Relaxed structures from a DFT study of these cases:
- O in place of one Si atom in the top plane of the Si-terminated hexagonal MoSi2(10-11) surface
- O in place of one Si atom 0.6 Å below the Si-terminated hexagonal MoSi2(10-11) surface
- O in place of one Si atom 2.7 Å below the Si-terminated hexagonal MoSi2(10-11) surface
- O in place of one Si atom 4.5 Å below the Si-terminated hexagonal MoSi2(10-11) surface

They can include metastable forms, forms that only their symmetry keeps from distorting, and reference structures, such as a clean host or a free molecule. Many lattices were held, and may come from another functional. Learned potentials proposed many of the starting structures, and made any amorphous part.

A slab (18 Mo, 1 O and 39 Si atoms), relaxed in rev-vdW-DF2 with the first 18 atoms held:
58
Lattice="8.0505 0 0 -2.6412 8.8361 0 0 0 23.8" pbc="T T F"
Si 4.406 2.539 5.5
Si 6.859 3.272 5.518
Si 3.085 6.957 5.5
Si 5.538 7.69 5.518
Si 1.932 0.578 6.096
Si 0.611 4.996 6.096
Mo 4.406 0.114 6.648
Si 6.879 0.835 6.639
Mo 3.085 4.532 6.648
Si 5.559 5.253 6.639
Mo 0.622 2.592 7.217
Mo -0.699 7.01 7.217
Si 3.085 2.107 7.795
Mo 5.548 2.862 7.786
Si 1.764 6.525 7.795
Mo 4.228 7.28 7.786
Si 0.632 0.189 8.338
Si -0.689 4.607 8.338
Si 5.497 0.486 8.893
Si 1.742 4.172 8.878
Si 4.175 4.893 8.902
Si 0.428 8.594 8.867
Si 7.304 2.187 9.52
Si 5.983 6.596 9.502
Si 2.875 6.862 10.045
Mo 1.725 1.719 10.071
Si 4.204 2.439 10.057
Mo 0.404 6.134 10.064
Mo 5.981 4.2 10.624
Mo 4.651 8.624 10.605
Mo 4.181 0.038 11.165
Mo 2.848 4.469 11.196
Si -0.916 8.13 11.189
Si 0.399 3.696 11.265
Si 4.626 6.189 11.737
Si 5.945 1.779 11.779
Si -0.966 5.776 12.302
Si 0.301 1.32 12.36
Si 2.764 2.122 12.391
Si 1.523 6.523 12.385
Si 4.566 3.819 13.034
Si 3.326 8.286 13.053
Mo -2.288 7.706 13.322
Mo 7.04 3.314 13.436
Si 0.138 8.485 13.501
Si 1.435 4.044 13.636
Mo 4.572 1.361 13.986
Mo 3.302 5.815 14.085
Mo 1.429 1.601 14.513
Mo 0.109 6.126 14.505
Si 5.787 5.385 14.738
Si 1.9 7.83 15.13
Si 7.092 1.299 15.349
Si 3.156 3.29 15.262
Si 4.465 7.679 15.59
Si 5.541 3.167 15.692
Si -1.216 8.055 15.708
O 6.451 2.197 16.708

A slab (18 Mo, 1 O and 39 Si atoms), relaxed in rev-vdW-DF2 with the first 18 atoms held:
58
Lattice="8.0505 0 0 -2.6412 8.8361 0 0 0 23.8" pbc="T T F"
Si 4.406 2.539 5.5
Si 6.859 3.272 5.518
Si 3.085 6.957 5.5
Si 5.538 7.69 5.518
Si 1.932 0.578 6.096
Si 0.611 4.996 6.096
Mo 4.406 0.114 6.648
Si 6.879 0.835 6.639
Mo 3.085 4.532 6.648
Si 5.559 5.253 6.639
Mo 0.622 2.592 7.217
Mo -0.699 7.01 7.217
Si 3.085 2.107 7.795
Mo 5.548 2.862 7.786
Si 1.764 6.525 7.795
Mo 4.228 7.28 7.786
Si 0.632 0.189 8.338
Si -0.689 4.607 8.338
Si 5.497 0.48 8.892
Si 1.744 4.175 8.877
Si 4.178 4.891 8.9
Si 0.427 8.592 8.867
Si 7.31 2.186 9.507
Si 5.983 6.601 9.5
Si 2.877 6.862 10.044
Mo 1.728 1.718 10.079
Si 4.205 2.434 10.051
Mo 0.4 6.134 10.063
Mo 5.987 4.204 10.623
Mo 4.653 8.629 10.609
Mo 4.183 0.032 11.162
Si 0.396 3.701 11.248
Mo 2.851 4.463 11.196
Si -0.917 8.136 11.2
Si 4.636 6.194 11.744
Si 5.964 1.779 11.762
Si 0.348 1.332 12.335
Si -0.973 5.788 12.303
Si 2.781 2.124 12.407
Si 1.504 6.499 12.372
Si 4.634 3.808 12.966
Si 3.287 8.244 13.009
Mo -0.973 3.315 13.43
Mo -2.307 7.754 13.356
Si 0.138 8.472 13.516
Si 1.472 4.052 13.587
Mo 4.59 1.359 13.974
Mo 3.337 5.783 14.081
Mo 0.119 6.113 14.489
Mo 1.459 1.633 14.641
Si 5.813 5.301 14.719
Si 7.078 0.96 14.858
Si 1.94 7.814 15.142
Si 3.434 3.402 15.256
Si 4.526 7.453 15.713
Si 5.875 2.871 15.815
Si -1.198 8 15.751
O 2.262 2.614 16.172

A slab (18 Mo, 1 O and 39 Si atoms), relaxed in rev-vdW-DF2 with the first 18 atoms held:
58
Lattice="8.0505 0 0 -2.6412 8.8361 0 0 0 23.8" pbc="T T F"
Si 4.406 2.539 5.5
Si 6.859 3.272 5.518
Si 3.085 6.957 5.5
Si 5.538 7.69 5.518
Si 1.932 0.578 6.096
Si 0.611 4.996 6.096
Mo 4.406 0.114 6.648
Si 6.879 0.835 6.639
Mo 3.085 4.532 6.648
Si 5.559 5.253 6.639
Mo 0.622 2.592 7.217
Mo -0.699 7.01 7.217
Si 3.085 2.107 7.795
Mo 5.548 2.862 7.786
Si 1.764 6.525 7.795
Mo 4.228 7.28 7.786
Si 0.632 0.189 8.338
Si -0.689 4.607 8.338
Si 5.498 0.483 8.896
Si 1.745 4.171 8.877
Si 4.177 4.893 8.895
Si 0.426 8.596 8.862
Si 7.31 2.187 9.514
Si 5.981 6.597 9.502
Si 2.878 6.859 10.044
Mo 1.726 1.72 10.078
Si 4.198 2.44 10.058
Mo 0.4 6.128 10.064
Mo 5.979 4.203 10.613
Mo 4.656 8.621 10.617
Mo 4.167 0.039 11.158
Mo 2.857 4.452 11.192
Si -0.924 8.119 11.201
Si 0.409 3.711 11.254
Si 4.631 6.18 11.748
Si 5.942 1.786 11.754
Si 0.351 1.352 12.329
Si -0.991 5.751 12.326
Si 2.807 2.116 12.432
Si 1.459 6.502 12.364
Si 3.262 8.227 12.974
Si 4.532 3.808 13.148
Mo 7.06 3.309 13.386
Mo -2.309 7.749 13.369
Si 0.132 8.473 13.509
Si 1.55 4.057 13.62
Mo 4.617 1.321 14.02
Mo 3.264 5.891 14.013
Mo 0.087 6.061 14.531
Si 7.037 0.874 14.7
Mo 1.37 1.647 14.653
Si 5.702 5.353 14.813
Si 1.872 7.804 15.145
Si 5.617 3.046 15.69
Si 4.538 7.537 15.743
Si -1.143 8.004 15.759
Si -0.171 3.845 15.869
O 1.038 2.699 16.241

A slab (18 Mo, 1 O and 39 Si atoms), relaxed in rev-vdW-DF2 with the first 18 atoms held:
58
Lattice="8.0505 0 0 -2.6412 8.8361 0 0 0 23.8" pbc="T T F"
Si 4.406 2.539 5.5
Si 6.859 3.272 5.518
Si 3.085 6.957 5.5
Si 5.538 7.69 5.518
Si 1.932 0.578 6.096
Si 0.611 4.996 6.096
Mo 4.406 0.114 6.648
Si 6.879 0.835 6.639
Mo 3.085 4.532 6.648
Si 5.559 5.253 6.639
Mo 0.622 2.592 7.217
Mo -0.699 7.01 7.217
Si 3.085 2.107 7.795
Mo 5.548 2.862 7.786
Si 1.764 6.525 7.795
Mo 4.228 7.28 7.786
Si 0.632 0.189 8.338
Si -0.689 4.607 8.338
Si 5.497 0.484 8.896
Si 1.74 4.17 8.879
Si 4.171 4.891 8.899
Si 0.423 8.594 8.867
Si 7.307 2.194 9.519
Si 5.977 6.595 9.506
Si 2.874 6.855 10.047
Mo 1.724 1.718 10.075
Si 4.194 2.434 10.057
Mo 0.396 6.127 10.067
Mo 5.965 4.2 10.624
Mo 4.651 8.617 10.613
Mo 4.172 0.034 11.164
Mo 2.861 4.456 11.181
Si -0.922 8.125 11.207
Si 0.421 3.717 11.272
Si 5.935 1.767 11.748
Si 4.626 6.182 11.751
Si 0.337 1.361 12.304
Si -0.981 5.769 12.307
Si 2.793 2.121 12.447
Si 1.472 6.481 12.385
Si 3.255 8.216 12.992
Si 4.536 3.808 13.092
Mo 7.029 3.302 13.356
Mo 5.733 7.75 13.356
Si 0.125 8.473 13.515
Si 1.526 4.013 13.746
Mo 4.633 1.311 14.04
Mo 3.263 5.872 14.036
Mo 1.341 1.624 14.546
Mo 0.072 6.042 14.528
Si 7.064 0.902 14.717
Si 5.729 5.41 14.777
Si 1.839 7.797 15.147
Si 5.586 2.957 15.735
Si 4.497 7.574 15.733
Si -1.167 8.008 15.747
Si -0.058 3.464 15.753
O 4.981 4.542 16.051

A slab (18 Mo, 1 O and 39 Si atoms), relaxed in rev-vdW-DF2 with the first 18 atoms held:
58
Lattice="8.0505 0 0 -2.6412 8.8361 0 0 0 23.8" pbc="T T F"
Si 4.406 2.539 5.5
Si 6.859 3.272 5.518
Si 3.085 6.957 5.5
Si 5.538 7.69 5.518
Si 1.932 0.578 6.096
Si 0.611 4.996 6.096
Mo 4.406 0.114 6.648
Si 6.879 0.835 6.639
Mo 3.085 4.532 6.648
Si 5.559 5.253 6.639
Mo 0.622 2.592 7.217
Mo -0.699 7.01 7.217
Si 3.085 2.107 7.795
Mo 5.548 2.862 7.786
Si 1.764 6.525 7.795
Mo 4.228 7.28 7.786
Si 0.632 0.189 8.338
Si -0.689 4.607 8.338
Si 5.493 0.48 8.894
Si 1.746 4.173 8.873
Si 4.168 4.9 8.91
Si 0.424 8.597 8.862
Si 7.29 2.187 9.526
Si 5.968 6.579 9.519
Mo 1.727 1.734 10.058
Si 4.226 2.421 10.06
Mo 0.404 6.126 10.071
Si 2.868 6.88 10.07
Mo 5.961 4.202 10.626
Mo 4.683 8.634 10.557
Mo 4.117 0.031 11.145
Si 0.385 3.71 11.217
Mo 2.853 4.451 11.19
Si -0.938 8.105 11.192
Si 5.967 1.635 11.808
Si 4.522 6.296 11.816
Si 0.35 1.341 12.322
Si -0.981 5.796 12.305
Si 2.834 2.085 12.372
Si 1.592 6.628 12.44
Si 4.611 3.799 12.968
Mo -0.991 3.317 13.385
Mo -2.312 7.787 13.361
Si 1.465 4.061 13.505
Si 0.167 8.473 13.47
Mo 4.649 1.32 14.054
Mo 3.274 5.695 14.104
O 3.998 8.826 14.381
Mo 1.512 1.664 14.542
Mo 0.016 6.07 14.554
Si 5.738 5.263 14.745
Si 7.245 1.426 15.127
Si 3.298 3.311 15.138
Si 1.772 7.69 15.141
Si 4.398 7.441 15.559
Si -1.262 8.092 15.676
Si 0.196 3.713 15.763
Si 5.773 3.029 15.856

A slab (18 Mo, 1 O and 39 Si atoms), relaxed in rev-vdW-DF2 with the first 18 atoms held:
58
Lattice="8.0505 0 0 -2.6412 8.8361 0 0 0 23.8" pbc="T T F"
Si 4.406 2.539 5.5
Si 6.859 3.272 5.518
Si 3.085 6.957 5.5
Si 5.538 7.69 5.518
Si 1.932 0.578 6.096
Si 0.611 4.996 6.096
Mo 4.406 0.114 6.648
Si 6.879 0.835 6.639
Mo 3.085 4.532 6.648
Si 5.559 5.253 6.639
Mo 0.622 2.592 7.217
Mo -0.699 7.01 7.217
Si 3.085 2.107 7.795
Mo 5.548 2.862 7.786
Si 1.764 6.525 7.795
Mo 4.228 7.28 7.786
Si 0.632 0.189 8.338
Si -0.689 4.607 8.338
Si 5.492 0.478 8.89
Si 1.745 4.177 8.872
Si 4.171 4.901 8.911
Si 0.421 8.594 8.863
Si 7.295 2.188 9.519
Si 5.969 6.585 9.525
Si 4.223 2.424 10.05
Mo 1.727 1.732 10.056
Mo 0.398 6.127 10.074
Si 2.872 6.882 10.074
Mo 5.969 4.203 10.631
Mo 4.683 8.632 10.558
Mo 4.118 0.022 11.135
Si 0.387 3.705 11.22
Mo 2.845 4.466 11.184
Si -0.941 8.105 11.226
Si 5.967 1.651 11.774
Si 4.545 6.299 11.829
Si 0.337 1.31 12.331
Si 2.796 2.095 12.349
Si -0.985 5.804 12.333
Si 1.593 6.592 12.436
Si 4.613 3.788 12.912
Mo -0.97 3.304 13.389
Mo 5.722 7.771 13.416
Si 1.489 4.084 13.513
Si 0.196 8.462 13.497
Mo 4.623 1.394 13.963
Mo 3.355 5.674 14.117
O 3.785 8.826 14.34
Mo 1.493 1.662 14.533
Mo 0.036 6.091 14.571
Si 5.82 5 14.747
Si 2.239 7.788 14.764
Si 7.217 1.326 15.092
Si 3.323 3.3 15.14
Si 0.251 3.695 15.747
Si -1.041 8.194 15.705
Si 5.031 6.891 15.818
Si 5.764 2.878 15.94

A slab (18 Mo, 1 O and 39 Si atoms), relaxed in rev-vdW-DF2 with the first 18 atoms held:
58
Lattice="8.0505 0 0 -2.6412 8.8361 0 0 0 23.8" pbc="T T F"
Si 4.406 2.539 5.5
Si 6.859 3.272 5.518
Si 3.085 6.957 5.5
Si 5.538 7.69 5.518
Si 1.932 0.578 6.096
Si 0.611 4.996 6.096
Mo 4.406 0.114 6.648
Si 6.879 0.835 6.639
Mo 3.085 4.532 6.648
Si 5.559 5.253 6.639
Mo 0.622 2.592 7.217
Mo -0.699 7.01 7.217
Si 3.085 2.107 7.795
Mo 5.548 2.862 7.786
Si 1.764 6.525 7.795
Mo 4.228 7.28 7.786
Si 0.632 0.189 8.338
Si -0.689 4.607 8.338
Si 5.49 0.479 8.897
Si 1.748 4.177 8.871
Si 4.17 4.902 8.908
Si 0.421 8.595 8.861
Si 7.285 2.183 9.521
Si 5.965 6.575 9.523
Mo 1.732 1.735 10.052
Si 4.225 2.427 10.066
Mo 0.406 6.123 10.063
Si 2.873 6.876 10.086
Mo 5.951 4.202 10.633
Mo 4.681 8.628 10.559
Mo 4.109 0.041 11.136
Si 0.379 3.706 11.198
Mo 2.858 4.457 11.193
Si -0.944 8.093 11.191
Si 5.942 1.6 11.844
Si 4.546 6.295 11.851
Si 0.353 1.32 12.282
Si -0.934 5.783 12.294
Si 2.777 2.098 12.383
Si 1.623 6.653 12.449
Si 4.598 3.801 12.991
Mo -0.989 3.306 13.357
Mo -2.232 7.729 13.409
Si 0.161 8.509 13.437
Si 1.473 4.088 13.48
Mo 4.577 1.391 14.104
Mo 3.325 5.693 14.138
Si 6.916 0.626 14.249
Mo 0.121 6.106 14.515
Mo 1.314 1.664 14.553
Si 5.86 5.216 14.702
Si 3.195 3.303 15.121
Si 1.926 7.822 15.091
Si 6.319 2.468 15.736
Si 0.253 3.771 15.735
Si 4.935 7.125 15.81
Si -0.969 8.168 15.772
O 3.229 7.09 16.024

A slab (18 Mo, 1 O and 39 Si atoms), relaxed in rev-vdW-DF2 with the first 18 atoms held:
58
Lattice="8.0505 0 0 -2.6412 8.8361 0 0 0 23.8" pbc="T T F"
Si 4.406 2.539 5.5
Si 6.859 3.272 5.518
Si 3.085 6.957 5.5
Si 5.538 7.69 5.518
Si 1.932 0.578 6.096
Si 0.611 4.996 6.096
Mo 4.406 0.114 6.648
Si 6.879 0.835 6.639
Mo 3.085 4.532 6.648
Si 5.559 5.253 6.639
Mo 0.622 2.592 7.217
Mo -0.699 7.01 7.217
Si 3.085 2.107 7.795
Mo 5.548 2.862 7.786
Si 1.764 6.525 7.795
Mo 4.228 7.28 7.786
Si 0.632 0.189 8.338
Si -0.689 4.607 8.338
Si 5.536 0.515 8.901
Si 4.113 4.894 8.911
Si 0.443 8.588 8.879
Si 1.655 4.14 8.959
Si 5.974 6.586 9.493
Si -0.674 2.294 9.604
Mo 1.767 1.662 10.029
Si 4.203 2.427 10.029
Mo 0.414 6.213 10.026
Si 2.878 6.863 10.037
Mo 5.878 4.218 10.58
Mo 4.652 8.615 10.611
Mo 4.194 0.055 11.202
Mo 2.777 4.465 11.178
Si -0.921 8.108 11.201
Si 6.008 1.8 11.701
Si 4.629 6.177 11.729
O 0.923 3.896 12.214
Si 0.385 1.364 12.29
Si -0.922 5.722 12.259
Si 2.829 2.044 12.363
Si 1.492 6.529 12.376
Si 4.589 3.819 12.965
Si 3.299 8.239 12.991
Mo -0.974 3.342 13.328
Mo -2.303 7.737 13.362
Si 0.175 8.473 13.519
Si 1.504 4.094 13.799
Mo 4.667 1.382 14.049
Mo 3.327 5.801 14.072
Mo 1.455 1.633 14.542
Mo 0.12 6.093 14.56
Si 7.109 0.896 14.742
Si 5.784 5.375 14.737
Si 3.338 3.316 15.169
Si 1.947 7.795 15.171
Si 5.874 3.062 15.659
Si 4.507 7.489 15.741
Si 0.131 3.604 15.788
Si -1.185 8.032 15.753

A slab (18 Mo, 1 O and 39 Si atoms), relaxed in rev-vdW-DF2 with the first 18 atoms held:
58
Lattice="8.0505 0 0 -2.6412 8.8361 0 0 0 23.8" pbc="T T F"
Si 4.406 2.539 5.5
Si 6.859 3.272 5.518
Si 3.085 6.957 5.5
Si 5.538 7.69 5.518
Si 1.932 0.578 6.096
Si 0.611 4.996 6.096
Mo 4.406 0.114 6.648
Si 6.879 0.835 6.639
Mo 3.085 4.532 6.648
Si 5.559 5.253 6.639
Mo 0.622 2.592 7.217
Mo -0.699 7.01 7.217
Si 3.085 2.107 7.795
Mo 5.548 2.862 7.786
Si 1.764 6.525 7.795
Mo 4.228 7.28 7.786
Si 0.632 0.189 8.338
Si -0.689 4.607 8.338
Si 5.45 0.444 8.9
Si 1.715 4.188 8.948
Si 4.184 4.883 8.904
Si 0.402 8.588 8.885
Si 7.283 2.053 9.372
Si 5.985 6.597 9.493
Mo 0.397 6.216 10.037
Mo 1.741 1.745 10.074
Si 4.23 2.449 10.064
Si 2.886 6.842 10.053
O -0.073 3.069 10.554
Mo 6.044 4.211 10.632
Mo 4.646 8.624 10.61
Mo 4.148 0.048 11.195
Mo 2.94 4.475 11.195
Si -0.94 8.112 11.23
Si 4.691 6.149 11.732
Si 5.909 1.744 11.812
Si 0.283 1.335 12.329
Si -0.891 5.695 12.3
Si 2.748 2.112 12.38
Si 1.495 6.453 12.356
Si 4.571 3.807 13.05
Si 3.245 8.206 13.026
Mo 6.996 3.293 13.45
Si 1.411 4.049 13.38
Mo 5.706 7.713 13.368
Si 0.126 8.457 13.522
Mo 4.568 1.359 14.085
Mo 3.273 5.768 14.092
Mo 1.365 1.615 14.525
Mo 0.089 6.045 14.543
Si 7.021 0.892 14.791
Si 5.75 5.331 14.757
Si 3.121 3.364 15.125
Si 1.874 7.755 15.178
Si 0.165 3.627 15.74
Si 4.497 7.465 15.745
Si -1.194 8.019 15.739
Si 5.805 3.029 15.759
